Relaxed structures: Ge/Si0.9375Ge0.0625 on Ge(110)

Each layer is strained to the substrate's lattice, and an alloy is one quasirandom cell.

A superlattice of the two layers (Ge68Si60), relaxed in r2SCAN:
128
Lattice="7.9903 0 0 0 11.3 0 0 0 31.1417" pbc="T T T"
Ge 0 0.016 0.956
Ge 3.995 0.026 0.965
Ge 2.003 4.215 0.972
Ge 5.988 4.214 0.964
Ge 0.002 5.639 0.997
Ge 3.993 5.664 0.964
Ge 2.003 9.88 0.963
Ge 5.987 9.878 0.973
Ge -0.001 1.403 2.982
Ge 3.996 1.404 2.991
Ge 2 2.823 2.989
Ge 5.991 2.826 2.986
Ge -0.001 7.056 2.993
Ge 3.996 7.057 2.983
Ge 1.998 8.48 2.98
Ge 5.993 8.481 2.989
Ge 1.997 4.234 4.99
Ge 5.993 4.235 4.989
Ge 0 5.651 4.996
Ge 3.995 5.65 4.988
Ge 1.997 9.882 4.988
Ge 5.993 9.883 4.994
Ge 0 11.299 4.988
Ge 3.996 11.296 4.992
Ge 0 1.409 6.991
Ge 3.995 1.409 6.992
Ge 1.998 2.824 6.992
Ge 5.993 2.824 6.991
Ge 0 7.059 6.997
Ge 3.995 7.058 6.992
Ge 1.998 8.474 6.992
Ge 5.993 8.473 6.994
Ge 0 -0.001 8.994
Ge 3.995 0 8.995
Ge 1.998 4.233 8.995
Ge 5.993 4.233 8.995
Ge 0 5.648 8.997
Ge 3.995 5.649 8.994
Ge 1.998 9.884 8.995
Ge 5.992 9.884 8.995
Ge 0 1.409 10.998
Ge 3.995 1.409 10.998
Ge 1.998 2.824 10.997
Ge 5.993 2.824 10.998
Ge 0 7.058 10.997
Ge 3.995 7.058 10.997
Ge 1.998 8.474 10.998
Ge 5.993 8.474 10.995
Ge 0 0.003 13.003
Ge 3.995 0.003 13.002
Ge 1.997 4.229 13.002
Ge 5.993 4.23 13.004
Ge 0 5.652 13.001
Ge 3.995 5.653 13.003
Ge 1.998 9.88 13.003
Ge 5.992 9.881 12.997
Ge 3.996 1.393 15.023
Ge 7.989 1.393 15.024
Ge 1.998 2.834 15.021
Ge 5.992 2.837 15.024
Ge 3.996 7.047 15.022
Ge 7.989 7.047 15.016
Ge 1.997 8.489 15.023
Ge 5.993 8.49 15.015
Si 1.997 4.27 16.956
Si 5.993 4.269 16.965
Si 0.002 5.616 16.954
Si 3.993 5.616 16.962
Si 1.997 9.917 16.967
Si 5.993 9.915 16.958
Si 0 11.266 16.969
Si 3.995 11.264 16.966
Si 0.005 1.44 18.829
Si 3.99 1.442 18.821
Si 1.999 2.812 18.822
Si 5.991 2.804 18.83
Si 0.003 7.075 18.82
Si 3.992 7.077 18.829
Si 5.993 8.432 18.803
Si 1.998 8.455 18.834
Si 0.027 0.009 20.721
Si 3.968 0.017 20.713
Si 2.001 4.249 20.715
Si 5.989 4.249 20.717
Si 0 5.614 20.69
Si 3.995 5.635 20.72
Si 2.003 9.914 20.716
Ge 5.988 9.917 20.711
Si 0.004 1.435 22.618
Si 3.991 1.436 22.616
Si 1.997 2.817 22.617
Si 5.993 2.811 22.613
Ge 0.003 7.08 22.611
Si 3.992 7.076 22.616
Si 2.025 8.485 22.612
Si 5.966 8.464 22.633
Si 5.99 4.249 24.508
Si 2 4.252 24.508
Si 0.003 5.612 24.526
Si 3.992 5.632 24.505
Si 2.002 9.91 24.509
Si 5.988 9.907 24.509
Si 0 11.285 24.504
Si 3.995 11.291 24.508
Si 0.004 1.434 26.392
Si 3.991 1.438 26.391
Si 2.001 2.812 26.391
Si 5.989 2.806 26.396
Si 0.003 7.072 26.393
Si 3.993 7.075 26.392
Si 5.993 8.44 26.374
Si 1.998 8.46 26.395
Si 0.027 0.004 28.285
Si 3.968 0.01 28.281
Si 2 4.255 28.281
Si 5.99 4.254 28.28
Si 0 5.611 28.263
Si 3.995 5.632 28.283
Si 2.002 9.916 28.281
Ge 5.988 9.919 28.286
Si 0.005 1.452 30.158
Si 3.99 1.453 30.159
Si 1.998 2.805 30.161
Si 5.993 2.796 30.153
Ge 0.004 7.092 30.165
Si 3.991 7.089 30.16
Si 5.966 8.446 30.187
Si 2.025 8.468 30.157
